Relaxed point defects in Y2C3N6 (R-3c)

Each is one defect in a periodic cell, named by the atoms that it adds and removes. Nearby atoms may have rearranged, and its site needn't be the most stable one. Unless it was free, the lattice is the bulk crystal's, which may come from another functional.

One interstitial N atom (C18N37Y12, charge +2, atomic moments summing to 0.7 μB), loosely relaxed in r2SCAN:
67
Lattice="-3.226 -1.8625 -9.9119 -9.6779 -5.5876 0 -9.6779 5.5876 0" pbc="T T T"
Y -19.046 -3.809 -9.762
Y -12.875 -3.701 -9.813
Y -16.112 1.807 -9.847
N -11.597 2.281 -8.872
N -12.245 -1.729 -8.667
N -11.507 -5.14 -8.579
N -8.38 -4.172 -8.61
N -5.822 -1.912 -8.582
N -18.588 -1.824 -8.622
N -8.215 0.301 -8.587
N -14.648 0.413 -8.632
N -14.774 -4.2 -8.538
C -12.145 2.157 -7.716
C -8.746 -3.938 -7.46
C -11.909 -1.53 -7.504
C -14.748 -0.008 -7.483
C -11.577 -5.559 -7.433
C -15.166 -3.954 -7.405
C -5.522 -1.673 -7.417
C -18.3 -1.599 -7.448
C -8.285 -0.062 -7.414
N -12.468 1.929 -6.593
N -11.603 -5.988 -6.285
N -15.581 -3.743 -6.266
N -9.134 -3.746 -6.316
N -5.229 -1.402 -6.258
N -18.039 -1.349 -6.273
N -11.586 -1.295 -6.344
N -14.804 -0.415 -6.327
N -8.332 -0.411 -6.25
Y -16.128 -1.886 -5.052
Y -9.708 -1.854 -5.046
Y -3.307 -1.785 -5.02
Y -9.763 -5.564 -4.914
Y -12.946 0.017 -4.919
Y -6.489 0.02 -4.811
N -11.04 -0.437 -3.66
N -13.492 1.917 -3.704
N -11.041 4.112 -3.703
N -10.265 -3.695 -3.649
N -14.276 -1.39 -3.632
N -7.855 -1.434 -3.606
N -4.539 -0.411 -3.611
N -7.005 1.945 -3.547
N -17.614 -0.515 -3.291
C -11.065 3.633 -2.575
C -10.585 -3.507 -2.48
C -7.802 -1.892 -2.471
C -14.171 -1.816 -2.487
C -10.657 -0.235 -2.518
C -4.147 -0.226 -2.463
C -13.873 2.05 -2.541
C -7.303 2.105 -2.37
C -17.659 -0.422 -2.109
N -11.121 3.155 -1.45
N -10.241 -0.065 -1.374
N -14.239 2.209 -1.382
N -10.884 -3.289 -1.313
N -7.794 -2.35 -1.332
N -14.114 -2.235 -1.334
N -3.735 -0.076 -1.321
N -7.6 2.309 -1.191
N -17.516 -0.302 -0.827
Y -9.686 1.805 -0.258
Y -12.757 -3.813 -0.084
Y -6.428 -3.679 -0.041
N -8.943 4.883 -0.006

One interstitial N atom (C18N37Y12, charge -2, atomic moments summing to 0.7 μB), loosely relaxed in r2SCAN:
67
Lattice="-3.226 -1.8625 -9.9119 -9.6779 -5.5876 0 -9.6779 5.5876 0" pbc="T T T"
Y -12.899 -3.761 -9.822
Y -19.267 -3.666 -9.766
Y -19.294 -0.063 -9.839
Y -16.295 1.612 -9.622
N -8.832 -3.457 -8.795
N -11.616 -5.232 -8.568
N -14.824 -4.263 -8.594
N -12.337 -1.848 -8.576
N -8.274 0.312 -8.591
N -5.886 -1.952 -8.528
N -18.748 -1.95 -8.532
N -17.293 -0.29 -8.521
N -14.518 0.57 -8.483
N -11.527 1.381 -8.543
C -17.971 -1.155 -7.753
C -9.038 -3.554 -7.598
C -11.624 -5.627 -7.409
C -15.176 -4.012 -7.445
C -5.504 -1.723 -7.388
C -11.954 -1.642 -7.43
C -8.3 -0.06 -7.428
C -14.636 0.066 -7.377
C -11.879 1.613 -7.393
N -9.262 -3.679 -6.383
N -17.926 -1.17 -6.397
N -15.539 -3.794 -6.296
N -11.596 -1.399 -6.283
N -14.705 -0.428 -6.259
N -8.292 -0.436 -6.258
N -11.597 -6.019 -6.25
N -5.142 -1.461 -6.242
N -12.258 1.806 -6.242
Y -16.21 -1.82 -5.132
Y -9.664 -1.877 -5.037
Y -19.27 -0.033 -5.007
Y -12.873 3.697 -4.994
Y -12.902 -0.03 -4.828
Y -6.427 -0.011 -4.831
N -7.048 1.902 -3.659
N -10.212 -3.708 -3.639
N -14.26 -1.485 -3.62
N -7.786 -1.473 -3.616
N -17.429 -0.459 -3.613
N -10.965 -0.474 -3.598
N -4.515 -0.482 -3.592
N -13.486 1.862 -3.645
N -10.991 4.124 -3.59
C -10.592 -3.541 -2.489
C -14.218 -1.927 -2.477
C -7.795 -1.912 -2.463
C -17.082 -0.23 -2.458
C -13.917 2.1 -2.515
C -7.396 2.108 -2.5
C -4.157 -0.314 -2.425
C -10.615 -0.237 -2.448
C -11.042 3.68 -2.445
N -14.32 2.368 -1.401
N -10.963 -3.337 -1.333
N -14.208 -2.367 -1.33
N -7.845 -2.346 -1.325
N -3.782 -0.179 -1.272
N -16.712 -0.028 -1.307
N -10.247 -0.034 -1.297
N -7.724 2.339 -1.343
N -11.128 3.232 -1.302
Y -3.202 1.726 -0.092
Y -9.621 1.899 -0.095

One interstitial Y atom (C18N36Y13, charge +3), loosely relaxed in r2SCAN:
67
Lattice="-3.226 -1.8625 -9.9119 -9.6779 -5.5876 0 -9.6779 5.5876 0" pbc="T T T"
Y -12.898 3.722 -9.873
Y -9.646 1.807 -9.753
Y -12.874 -3.674 -9.738
Y -6.509 -3.724 -9.722
N -11.791 -5.642 -8.706
N -5.345 -1.816 -8.694
N -11.874 1.855 -8.717
N -14.833 -4.167 -8.575
N -8.482 -4.116 -8.576
N -18.76 -1.832 -8.605
N -12.213 -1.784 -8.585
N -8.317 0.331 -8.561
N -14.774 0.399 -8.604
C -11.677 -5.842 -7.481
C -18.389 -1.623 -7.452
C -5.237 -1.604 -7.466
C -12.117 1.858 -7.49
C -15.194 -3.95 -7.418
C -8.821 -3.908 -7.413
C -11.873 -1.578 -7.42
C -8.323 -0.056 -7.391
C -14.794 -0.027 -7.449
N -11.558 -6.062 -6.294
N -15.564 -3.774 -6.265
N -9.173 -3.733 -6.255
N -18.051 -1.38 -6.299
N -5.117 -1.38 -6.282
N -11.552 -1.344 -6.266
N -14.773 -0.441 -6.297
N -12.378 1.867 -6.308
N -8.296 -0.441 -6.233
Y -16.131 -1.873 -5.042
Y -9.666 -1.833 -4.958
Y -3.25 -1.857 -4.901
Y -19.337 0.007 -4.926
Y -12.921 -0.015 -4.859
Y -6.453 0.017 -4.78
N -14.292 -1.409 -3.593
N -11.036 -0.504 -3.562
N -13.412 1.883 -3.576
N -7.022 1.92 -3.566
N -10.211 -3.719 -3.523
N -7.813 -1.413 -3.531
N -17.469 -0.473 -3.549
N -4.534 -0.471 -3.529
N -11.027 4.211 -3.533
C -14.259 -1.803 -2.439
C -7.789 -1.834 -2.382
C -17.344 -0.256 -2.365
C -10.712 -0.281 -2.407
C -4.192 -0.236 -2.375
C -13.761 2.051 -2.416
C -7.389 2.09 -2.411
C -10.466 -3.719 -2.339
C -10.905 3.982 -2.348
N -14.259 -2.199 -1.272
N -14.097 2.251 -1.251
N -7.746 2.301 -1.252
N -7.806 -2.267 -1.229
N -10.368 -0.084 -1.241
N -3.817 -0.034 -1.222
N -10.703 -3.725 -1.112
N -17.231 -0.052 -1.136
N -10.788 3.773 -1.124
Y -12.933 -3.67 -0.085
Y -9.701 1.804 -0.1
Y -16.075 1.859 -0.114

One interstitial Y atom (C18N36Y13, charge +2, atomic moments summing to 0.6 μB), loosely relaxed in r2SCAN:
67
Lattice="-3.226 -1.8625 -9.9119 -9.6779 -5.5876 0 -9.6779 5.5876 0" pbc="T T T"
Y -12.903 3.724 -9.872
Y -9.657 1.799 -9.757
Y -12.864 -3.687 -9.75
Y -6.5 -3.712 -9.748
N -11.743 -5.573 -8.705
N -5.433 -1.801 -8.703
N -11.845 1.784 -8.717
N -14.82 -4.159 -8.559
N -8.453 -4.129 -8.557
N -18.77 -1.848 -8.571
N -12.231 -1.789 -8.574
N -8.318 0.342 -8.555
N -14.789 0.418 -8.578
C -11.671 -5.841 -7.49
C -5.249 -1.604 -7.484
C -12.113 1.855 -7.501
C -15.184 -3.941 -7.405
C -8.798 -3.921 -7.396
C -18.398 -1.637 -7.421
C -11.886 -1.594 -7.41
C -8.331 -0.054 -7.391
C -14.807 -0.009 -7.426
N -11.55 -6.064 -6.3
N -15.561 -3.762 -6.254
N -18.053 -1.392 -6.269
N -11.56 -1.37 -6.254
N -5.114 -1.387 -6.296
N -14.785 -0.429 -6.276
N -12.367 1.864 -6.312
N -9.156 -3.745 -6.239
N -8.311 -0.448 -6.234
Y -16.126 -1.872 -5.019
Y -9.664 -1.847 -4.958
Y -9.68 -5.585 -4.894
Y -3.229 -1.857 -4.935
Y -12.915 -0.009 -4.868
Y -6.456 0.009 -4.808
N -14.274 -1.407 -3.595
N -7.799 -1.428 -3.552
N -11.023 -0.488 -3.574
N -4.529 -0.468 -3.562
N -13.425 1.89 -3.593
N -7.022 1.905 -3.576
N -10.216 -3.719 -3.516
N -17.467 -0.471 -3.534
N -11.035 4.206 -3.528
C -14.252 -1.805 -2.44
C -7.776 -1.85 -2.402
C -10.697 -0.267 -2.417
C -4.184 -0.225 -2.41
C -13.783 2.063 -2.435
C -7.397 2.083 -2.423
C -10.469 -3.713 -2.327
C -17.332 -0.256 -2.346
C -10.913 3.98 -2.338
N -7.794 -2.279 -1.25
N -14.263 -2.203 -1.276
N -10.353 -0.073 -1.253
N -3.811 -0.016 -1.259
N -14.126 2.268 -1.274
N -7.76 2.299 -1.269
N -10.736 -3.643 -1.11
N -17.145 -0.061 -1.127
N -10.841 3.71 -1.124
Y -12.927 -3.666 -0.075
Y -9.709 1.827 -0.086
Y -16.088 1.859 -0.083

One interstitial C atom (C19N36Y12, charge +4), loosely relaxed in r2SCAN:
67
Lattice="-3.226 -1.8625 -9.9119 -9.6779 -5.5876 0 -9.6779 5.5876 0" pbc="T T T"
Y -12.857 -3.9 -9.791
Y -9.483 1.74 -9.756
Y -6.474 -3.716 -9.684
N -11.914 2.34 -9.054
N -14.657 0.326 -8.754
N -18.69 -1.857 -8.663
N -12.17 -1.905 -8.653
N -11.464 -5.32 -8.56
N -8.437 -4.104 -8.632
N -8.296 0.305 -8.571
N -14.784 -4.272 -8.545
N -5.834 -1.838 -8.519
C -12.438 2.171 -7.889
C -14.744 -0.076 -7.588
C -8.793 -3.87 -7.479
C -18.355 -1.62 -7.502
C -11.871 -1.605 -7.494
C -11.527 -5.704 -7.403
C -15.16 -4.022 -7.406
C -5.525 -1.635 -7.351
C -8.318 -0.051 -7.39
N -12.659 1.982 -6.741
N -11.589 -1.269 -6.355
N -14.785 -0.444 -6.424
N -15.555 -3.805 -6.264
N -9.161 -3.684 -6.333
N -18.047 -1.346 -6.344
N -11.546 -6.091 -6.232
N -5.22 -1.411 -6.186
N -8.318 -0.398 -6.225
Y -16.109 -1.922 -5.147
Y -9.688 -5.472 -5.028
Y -9.715 -1.814 -5.013
Y -3.348 -1.779 -5.001
Y -12.98 0.006 -4.93
Y -6.494 0.022 -4.767
N -10.237 -3.719 -3.66
N -14.324 -1.375 -3.655
N -13.335 1.938 -3.664
N -7.867 -1.424 -3.57
N -11.115 -0.497 -3.634
N -4.509 -0.407 -3.572
N -7.047 1.986 -3.561
N -17.466 -0.422 -3.503
N -10.974 4.317 -3.282
C -10.585 -3.578 -2.491
C -7.806 -1.941 -2.464
C -14.261 -1.794 -2.505
C -10.753 -0.353 -2.48
C -13.697 2.081 -2.493
C -4.117 -0.25 -2.422
C -7.37 2.097 -2.39
C -17.688 -0.394 -2.345
C -10.572 4.294 -2.174
N -10.907 -3.426 -1.319
N -7.789 -2.459 -1.349
N -14.244 -2.206 -1.345
N -10.357 -0.226 -1.321
N -3.689 -0.126 -1.281
N -14.04 2.252 -1.327
N -7.7 2.253 -1.206
N -17.772 -0.353 -1.053
N -10.25 4.124 -0.919
C -9.088 4.575 -0.383
Y -9.655 1.52 -0.184
Y -12.846 -3.757 -0.096
Y -16.034 1.905 -0.076

One interstitial C atom (C19N36Y12, charge +3, atomic moments summing to 0.6 μB), loosely relaxed in r2SCAN:
67
Lattice="-3.226 -1.8625 -9.9119 -9.6779 -5.5876 0 -9.6779 5.5876 0" pbc="T T T"
Y -12.883 -3.829 -9.813
Y -9.567 1.737 -9.771
Y -6.471 -3.705 -9.719
N -11.972 2.043 -9.067
N -14.707 0.34 -8.721
N -14.804 -4.226 -8.561
N -8.421 -4.126 -8.62
N -18.757 -1.865 -8.636
N -12.2 -1.863 -8.64
N -8.321 0.323 -8.578
N -11.485 -5.237 -8.546
N -5.849 -1.826 -8.536
C -12.348 2.097 -7.84
C -14.772 -0.057 -7.555
C -8.766 -3.899 -7.46
C -18.393 -1.634 -7.481
C -11.881 -1.598 -7.482
C -11.528 -5.634 -7.391
C -15.17 -3.986 -7.417
C -5.497 -1.626 -7.378
C -8.323 -0.052 -7.406
N -12.543 1.983 -6.67
N -14.792 -0.432 -6.39
N -15.556 -3.78 -6.27
N -9.123 -3.716 -6.309
N -18.059 -1.369 -6.329
N -11.578 -1.295 -6.338
N -11.528 -6.034 -6.227
N -5.157 -1.401 -6.223
N -8.3 -0.422 -6.246
Y -16.116 -1.906 -5.101
Y -9.664 -5.503 -4.951
Y -9.69 -1.821 -5.015
Y -3.282 -1.783 -4.999
Y -12.959 0.019 -4.935
Y -6.468 0.013 -4.802
N -10.238 -3.699 -3.652
N -14.288 -1.372 -3.656
N -11.069 -0.452 -3.658
N -13.367 1.937 -3.661
N -7.837 -1.43 -3.587
N -4.498 -0.416 -3.592
N -7.019 1.947 -3.592
N -17.474 -0.475 -3.466
N -10.988 4.267 -3.36
C -10.604 -3.532 -2.493
C -7.793 -1.92 -2.468
C -14.26 -1.784 -2.502
C -10.712 -0.286 -2.503
C -13.739 2.086 -2.496
C -4.114 -0.238 -2.442
C -7.338 2.04 -2.416
C -17.658 -0.46 -2.286
C -10.583 4.181 -2.24
N -10.946 -3.342 -1.333
N -7.793 -2.412 -1.341
N -14.277 -2.193 -1.341
N -10.325 -0.138 -1.345
N -3.7 -0.093 -1.298
N -14.092 2.263 -1.332
N -7.657 2.174 -1.232
N -17.765 -0.39 -1.013
N -10.26 3.984 -1.014
C -9.189 4.621 -0.319
Y -9.639 1.634 -0.168
Y -12.867 -3.726 -0.098
Y -16.078 1.891 -0.068

N in place of one Y atom (C18N37Y11, charge +2, atomic moments summing to 1.4 μB), loosely relaxed in r2SCAN:
66
Lattice="-3.226 -1.8625 -9.9119 -9.6779 -5.5876 0 -9.6779 5.5876 0" pbc="T T T"
Y -16.184 1.826 -9.702
N -18.824 -1.815 -8.664
N -12.218 -1.719 -8.668
N -11.569 1.5 -8.672
N -11.704 -5.4 -8.607
N -14.715 -4.076 -8.572
N -8.523 -4.14 -8.603
N -8.252 0.418 -8.596
N -14.694 0.491 -8.554
N -5.373 -1.74 -8.383
C -11.972 -5.82 -7.542
C -8.948 -3.996 -7.464
C -18.483 -1.633 -7.499
C -11.898 -1.582 -7.49
C -8.245 -0.083 -7.475
C -11.793 1.554 -7.461
C -15.126 -3.928 -7.423
C -4.836 -1.397 -7.391
C -14.75 0.021 -7.421
N -8.19 -0.595 -6.36
N -12.015 -6.117 -6.263
N -9.394 -3.88 -6.33
N -15.547 -3.836 -6.279
N -18.163 -1.419 -6.337
N -11.592 -1.41 -6.32
N -14.776 -0.442 -6.292
N -11.999 1.546 -6.265
N -4.554 -1.119 -6.131
N -3.404 -0.846 -5.584
Y -16.191 -1.873 -5.136
Y -9.674 -1.927 -5.087
Y -19.393 -0.069 -4.836
Y -12.941 -0.07 -4.812
Y -6.521 0.038 -4.768
N -14.29 -1.658 -3.726
N -17.4 -0.384 -3.732
N -7.263 1.936 -3.737
N -10.247 -3.742 -3.623
N -7.832 -1.511 -3.642
N -10.967 -0.559 -3.645
N -10.911 4.054 -3.607
N -13.575 1.598 -3.482
N -4.946 -0.139 -3.149
C -14.212 -1.98 -2.554
C -17.02 -0.197 -2.583
C -7.526 2.152 -2.56
C -10.58 -3.5 -2.472
C -7.792 -1.88 -2.476
C -10.638 -0.237 -2.517
C -11.042 3.722 -2.458
C -13.84 1.978 -2.378
C -4.336 -0.07 -2.117
N -14.17 -2.296 -1.365
N -16.619 -0.044 -1.435
N -10.287 0.046 -1.371
N -7.776 2.402 -1.387
N -10.899 -3.218 -1.319
N -7.795 -2.251 -1.305
N -11.167 3.39 -1.268
N -14.125 2.368 -1.226
N -3.71 0.006 -1.043
Y -16.068 1.845 -0.22
Y -9.703 1.933 -0.17
Y -12.806 -3.571 -0.081
Y -16.034 -1.86 -0.018
Y -9.662 -1.71 -0.009

N in place of one Y atom (C18N37Y11, charge +4), loosely relaxed in r2SCAN:
66
Lattice="-3.226 -1.8625 -9.9119 -9.6779 -5.5876 0 -9.6779 5.5876 0" pbc="T T T"
Y -6.548 -3.7 -9.598
N -18.857 -1.837 -8.664
N -12.254 -1.649 -8.664
N -11.568 1.452 -8.703
N -11.712 -5.417 -8.631
N -8.599 -4.158 -8.602
N -14.683 -4.05 -8.574
N -8.236 0.376 -8.614
N -14.734 0.522 -8.53
N -5.379 -1.72 -8.388
C -11.969 -5.834 -7.563
C -9.038 -3.999 -7.47
C -18.505 -1.648 -7.503
C -11.893 -1.551 -7.498
C -8.232 -0.119 -7.49
C -11.735 1.46 -7.478
C -15.114 -3.902 -7.434
C -4.826 -1.39 -7.401
C -14.758 0.019 -7.41
N -8.173 -0.625 -6.374
N -12.001 -6.13 -6.281
N -9.495 -3.878 -6.342
N -15.557 -3.815 -6.298
N -18.17 -1.417 -6.349
N -11.551 -1.414 -6.333
N -14.747 -0.474 -6.295
N -11.895 1.407 -6.278
N -4.541 -1.12 -6.142
N -3.384 -0.859 -5.599
Y -16.19 -1.88 -5.139
Y -9.648 -1.92 -5.058
Y -19.436 -0.084 -4.832
Y -12.904 -0.089 -4.825
Y -6.486 0.017 -4.815
N -14.3 -1.613 -3.715
N -17.442 -0.421 -3.731
N -7.186 1.905 -3.712
N -10.197 -3.752 -3.598
N -7.804 -1.485 -3.647
N -10.957 -0.578 -3.626
N -10.908 4.013 -3.586
N -13.57 1.551 -3.428
N -4.906 -0.033 -3.192
C -14.218 -1.974 -2.553
C -17.032 -0.228 -2.592
C -7.521 2.15 -2.558
C -10.54 -3.491 -2.456
C -7.765 -1.852 -2.483
C -10.629 -0.229 -2.506
C -11.089 3.746 -2.425
C -13.825 1.97 -2.331
C -4.335 -0.014 -2.135
N -16.599 -0.077 -1.457
N -14.178 -2.325 -1.376
N -10.28 0.078 -1.367
N -7.832 2.443 -1.414
N -10.872 -3.184 -1.314
N -7.771 -2.225 -1.312
N -14.104 2.394 -1.199
N -11.259 3.463 -1.229
N -3.746 0.02 -1.041
Y -16.116 1.816 -0.236
Y -9.763 1.988 -0.18
Y -12.767 -3.552 -0.075
Y -16.044 -1.898 0
Y -9.643 -1.683 -0.012

N in place of one Y atom (C18N37Y11, charge -2), loosely relaxed in r2SCAN:
66
Lattice="-3.226 -1.8625 -9.9119 -9.6779 -5.5876 0 -9.6779 5.5876 0" pbc="T T T"
Y -9.669 -5.558 -9.89
Y -9.664 1.842 -9.876
Y -12.876 -3.729 -9.712
N -11.621 1.458 -8.784
N -5.798 -1.873 -8.673
N -14.752 0.4 -8.693
N -14.822 -4.142 -8.571
N -8.35 -4.091 -8.553
N -18.756 -1.859 -8.59
N -12.307 -1.755 -8.606
N -8.324 0.42 -8.585
N -11.572 -5.203 -8.303
C -11.887 1.506 -7.561
C -5.631 -1.673 -7.452
C -18.344 -1.607 -7.463
C -14.768 -0.014 -7.537
C -15.204 -3.947 -7.425
C -8.69 -3.872 -7.4
C -11.974 -1.685 -7.422
C -8.445 0.027 -7.426
C -11.544 -5.739 -7.194
N -14.76 -0.442 -6.39
N -12.153 1.525 -6.391
N -15.609 -3.776 -6.286
N -5.489 -1.453 -6.278
N -17.946 -1.307 -6.346
N -8.532 -0.355 -6.268
N -11.388 -6.423 -6.171
N -9.055 -3.695 -6.242
N -11.669 -1.609 -6.242
Y -16.087 -1.865 -5.083
Y -9.733 -1.853 -4.988
Y -6.529 -0.039 -4.889
Y -19.221 0.055 -4.862
Y -12.933 0.05 -4.897
N -11.723 -6.17 -4.786
N -11.022 3.942 -4.036
N -7.348 1.976 -3.818
N -14.194 -1.666 -3.733
N -11.039 -0.477 -3.582
N -17.297 -0.41 -3.625
N -10.106 -3.692 -3.532
N -7.89 -1.434 -3.529
N -13.786 1.465 -3.428
N -4.99 -0.014 -3.35
C -11.131 3.65 -2.826
C -14.202 -1.998 -2.555
C -7.55 2.139 -2.627
C -16.984 -0.174 -2.465
C -10.511 -3.502 -2.393
C -7.824 -1.846 -2.381
C -10.674 -0.271 -2.432
C -4.351 -0.013 -2.341
C -14.038 1.894 -2.338
N -11.096 3.254 -1.671
N -14.237 -2.329 -1.372
N -7.751 2.33 -1.428
N -10.893 -3.277 -1.25
N -10.281 -0.094 -1.283
N -16.662 0.028 -1.301
N -3.687 -0.008 -1.289
N -7.806 -2.262 -1.222
N -14.295 2.346 -1.204
Y -9.664 1.893 -0.184
Y -12.865 -3.761 -0.055
Y -3.224 -1.836 -0.003

N in place of one Y atom (C18N37Y11, charge +1, atomic moments summing to 0.7 μB), loosely relaxed in r2SCAN:
66
Lattice="-3.226 -1.8625 -9.9119 -9.6779 -5.5876 0 -9.6779 5.5876 0" pbc="T T T"
Y -19.316 -3.715 -9.897
Y -16.144 1.847 -9.743
N -18.826 -1.8 -8.652
N -12.276 -1.8 -8.652
N -11.611 1.517 -8.706
N -11.696 -5.4 -8.605
N -14.737 -4.109 -8.575
N -8.473 -4.137 -8.602
N -14.707 0.475 -8.557
N -8.273 0.452 -8.573
N -5.345 -1.748 -8.375
C -11.967 -5.812 -7.537
C -8.888 -3.992 -7.461
C -11.922 -1.653 -7.484
C -18.471 -1.625 -7.492
C -8.247 -0.059 -7.457
C -11.91 1.593 -7.503
C -15.128 -3.946 -7.422
C -4.818 -1.406 -7.378
C -14.758 0.003 -7.428
N -12.008 -6.102 -6.258
N -9.326 -3.872 -6.324
N -15.53 -3.839 -6.272
N -11.585 -1.482 -6.323
N -18.136 -1.416 -6.333
N -8.174 -0.582 -6.347
N -14.774 -0.467 -6.3
N -12.206 1.632 -6.333
N -4.543 -1.123 -6.119
N -3.393 -0.839 -5.574
Y -16.162 -1.868 -5.121
Y -9.661 -1.914 -5.101
Y -12.911 -0.05 -4.882
Y -19.358 -0.065 -4.824
Y -6.499 0.042 -4.733
N -7.293 1.948 -3.752
N -14.26 -1.649 -3.735
N -10.934 -0.511 -3.684
N -17.37 -0.36 -3.735
N -10.241 -3.724 -3.639
N -7.827 -1.525 -3.643
N -10.842 4.09 -3.569
N -13.578 1.528 -3.457
N -4.991 -0.117 -3.114
C -14.219 -1.956 -2.557
C -17.008 -0.175 -2.579
C -7.537 2.151 -2.568
C -10.604 -3.494 -2.495
C -7.79 -1.893 -2.479
C -10.61 -0.219 -2.545
C -13.832 1.936 -2.363
C -10.98 3.706 -2.437
C -4.378 -0.051 -2.086
N -14.211 -2.26 -1.363
N -16.627 -0.022 -1.425
N -10.262 0.031 -1.392
N -7.772 2.386 -1.391
N -10.947 -3.223 -1.347
N -7.801 -2.269 -1.308
N -11.111 3.314 -1.268
N -14.109 2.359 -1.219
N -3.737 0.023 -1.014
Y -16.039 1.861 -0.21
Y -12.864 -3.574 -0.106
Y -9.668 1.906 -0.125
Y -9.698 -1.732 -0.027

N in place of one Y atom (C18N37Y11, charge -1, atomic moments summing to 0.7 μB), loosely relaxed in r2SCAN:
66
Lattice="-3.226 -1.8625 -9.9119 -9.6779 -5.5876 0 -9.6779 5.5876 0" pbc="T T T"
Y -6.483 -3.686 -9.89
Y -19.337 0.008 -9.911
Y -9.662 1.829 -9.869
Y -12.934 -3.699 -9.762
N -11.619 1.447 -8.774
N -5.843 -1.874 -8.66
N -14.748 0.413 -8.714
N -14.829 -4.177 -8.592
N -8.404 -4.087 -8.565
N -12.308 -1.787 -8.613
N -8.32 0.422 -8.577
N -18.785 -1.859 -8.546
N -11.681 -5.291 -8.255
C -14.768 -0.012 -7.56
C -11.847 1.497 -7.544
C -15.197 -3.989 -7.44
C -8.686 -3.845 -7.403
C -11.974 -1.702 -7.428
C -5.646 -1.682 -7.441
C -18.382 -1.61 -7.417
C -8.425 0.045 -7.412
C -11.659 -5.726 -7.133
N -14.763 -0.451 -6.417
N -12.073 1.52 -6.364
N -15.588 -3.823 -6.297
N -11.668 -1.609 -6.252
N -5.469 -1.471 -6.27
N -17.993 -1.317 -6.291
N -8.997 -3.641 -6.233
N -8.498 -0.323 -6.249
N -11.381 -6.004 -5.928
Y -16.055 -1.916 -5.108
Y -9.733 -1.786 -4.989
N -2.284 -1.32 -5.04
Y -6.494 -0.058 -4.861
Y -12.955 0.045 -4.906
Y -19.035 0.179 -4.803
N -11.074 4.306 -3.949
N -7.322 1.956 -3.802
N -14.183 -1.673 -3.741
N -10.166 -3.66 -3.564
N -17.183 -0.396 -3.63
N -11.05 -0.437 -3.592
N -7.875 -1.443 -3.503
N -4.798 0.044 -3.466
N -13.771 1.491 -3.438
C -11.203 3.67 -2.852
C -14.204 -2.011 -2.564
C -7.544 2.137 -2.617
C -16.901 -0.172 -2.458
C -10.563 -3.482 -2.416
C -7.829 -1.868 -2.359
C -10.692 -0.248 -2.44
C -4.235 0.003 -2.411
C -14.03 1.897 -2.342
N -11.133 3.194 -1.754
N -14.251 -2.347 -1.382
N -7.767 2.346 -1.424
N -10.932 -3.272 -1.272
N -10.303 -0.086 -1.286
N -16.623 0.017 -1.286
N -3.641 -0.033 -1.317
N -7.831 -2.299 -1.203
N -14.286 2.332 -1.199
Y -9.644 1.866 -0.16
Y -3.216 1.806 -0.059

N in place of one C atom (C17N37Y12, charge +1), loosely relaxed in r2SCAN:
66
Lattice="-3.226 -1.8625 -9.9119 -9.6779 -5.5876 0 -9.6779 5.5876 0" pbc="T T T"
Y -12.907 -3.784 -9.802
Y -6.531 -3.738 -9.762
Y -9.67 1.845 -9.827
N -11.543 -5.232 -8.569
N -14.846 -4.219 -8.585
N -8.449 -4.153 -8.609
N -18.77 -1.836 -8.615
N -5.925 -1.838 -8.582
N -14.752 0.432 -8.625
N -8.319 0.396 -8.596
N -11.582 1.386 -8.568
N -12.294 -1.894 -8.542
C -8.766 -3.901 -7.454
C -18.396 -1.617 -7.47
C -14.779 0.023 -7.464
C -11.555 -5.625 -7.412
C -15.194 -3.971 -7.436
C -11.946 -1.668 -7.386
C -5.559 -1.643 -7.432
C -8.342 0.009 -7.433
C -11.947 1.626 -7.424
N -15.557 -3.758 -6.285
N -9.099 -3.688 -6.295
N -18.043 -1.358 -6.324
N -5.208 -1.414 -6.28
N -14.768 -0.384 -6.311
N -8.328 -0.381 -6.27
N -12.336 1.831 -6.28
N -11.531 -6.019 -6.246
N -11.62 -1.408 -6.238
Y -16.125 -1.85 -5.071
Y -3.301 -1.853 -5.126
Y -9.671 -1.812 -5.013
Y -9.615 -5.497 -4.942
Y -12.918 0.012 -4.842
Y -6.467 0.029 -4.848
N -4.494 -0.433 -3.658
N -10.25 -3.687 -3.645
N -14.281 -1.417 -3.629
N -7.805 -1.409 -3.603
N -17.462 -0.453 -3.649
N -10.989 -0.426 -3.593
N -7.035 1.933 -3.636
N -13.421 1.953 -3.619
N -10.991 4.127 -3.582
C -10.62 -3.508 -2.489
C -14.257 -1.864 -2.488
C -7.794 -1.849 -2.459
C -17.101 -0.236 -2.497
C -4.12 -0.245 -2.507
C -13.816 2.111 -2.469
C -7.418 2.104 -2.486
N -10.976 3.715 -2.482
C -10.637 -0.225 -2.436
N -3.717 -0.089 -1.358
N -10.994 3.305 -1.382
N -10.974 -3.3 -1.335
N -14.273 -2.31 -1.347
N -7.821 -2.289 -1.316
N -16.72 -0.055 -1.347
N -10.267 -0.053 -1.28
N -14.185 2.299 -1.315
N -7.782 2.31 -1.332
Y -12.909 -3.743 -0.115
Y -16.152 1.831 -0.119
Y -9.599 1.76 -0.004
